Relaxed point defects in Ba6Mg23 (Fm-3m)

Each is one defect in a periodic cell, named by the atoms that it adds and removes. Nearby atoms may have rearranged, and its site needn't be the most stable one. Unless it was free, the lattice is the bulk crystal's, which may come from another functional.

One interstitial H atom (Ba12HMg46, net moment 0.9 μB), relaxed in PBEsol with the lattice free:
59
Lattice="-7.5148 0 7.5148 7.5148 0 7.5148 0 14.9634 0" pbc="T T T"
Ba -0.012 14.95 3.177
Mg -0.012 3.742 3.735
Mg -0.012 11.195 3.735
Ba -0.012 7.469 4.426
Mg -2.666 4.832 4.84
Mg 2.643 4.832 4.84
Mg -2.666 10.105 4.84
Mg 2.643 10.105 4.84
Mg -1.835 1.843 5.67
Mg 1.812 1.843 5.67
Mg -1.835 13.094 5.67
Mg 1.812 13.094 5.67
Mg -3.771 3.742 7.494
Mg 3.747 3.742 7.494
Ba -0.012 4.432 7.494
Ba -3.08 7.469 7.494
H -0.012 7.469 7.494
Ba 3.056 7.469 7.494
Ba -0.012 10.505 7.494
Mg -3.771 11.195 7.494
Mg 3.747 11.195 7.494
Ba -4.328 14.95 7.494
Mg -0.012 14.95 7.494
Ba 4.305 14.95 7.494
Mg -1.835 1.843 9.317
Mg 1.812 1.843 9.317
Mg -5.683 5.673 9.337
Mg 5.659 5.673 9.337
Mg -5.683 9.264 9.337
Mg 5.659 9.264 9.337
Mg -1.835 13.094 9.317
Mg 1.812 13.094 9.317
Mg -4.88 2.628 10.14
Mg 4.857 2.628 10.14
Mg -2.666 4.832 10.148
Mg 2.643 4.832 10.148
Mg -2.666 10.105 10.148
Mg 2.643 10.105 10.148
Mg -4.88 12.31 10.14
Mg 4.857 12.31 10.14
Ba -0.012 7.469 10.562
Mg -0.012 3.742 11.253
Mg -3.769 7.469 11.251
Mg 3.746 7.469 11.251
Mg -0.012 11.195 11.253
Mg -3.769 14.95 11.251
Mg 3.746 14.95 11.251
Ba -0.012 14.95 11.81
Mg -2.658 2.628 12.362
Mg 2.635 2.628 12.362
Mg -2.658 12.31 12.362
Mg 2.635 12.31 12.362
Mg -1.855 5.673 13.165
Mg 1.832 5.673 13.165
Mg -1.855 9.264 13.165
Mg 1.832 9.264 13.165
Ba -0.012 3.164 15.008
Mg -0.012 7.469 15.008
Ba -0.012 11.773 15.008
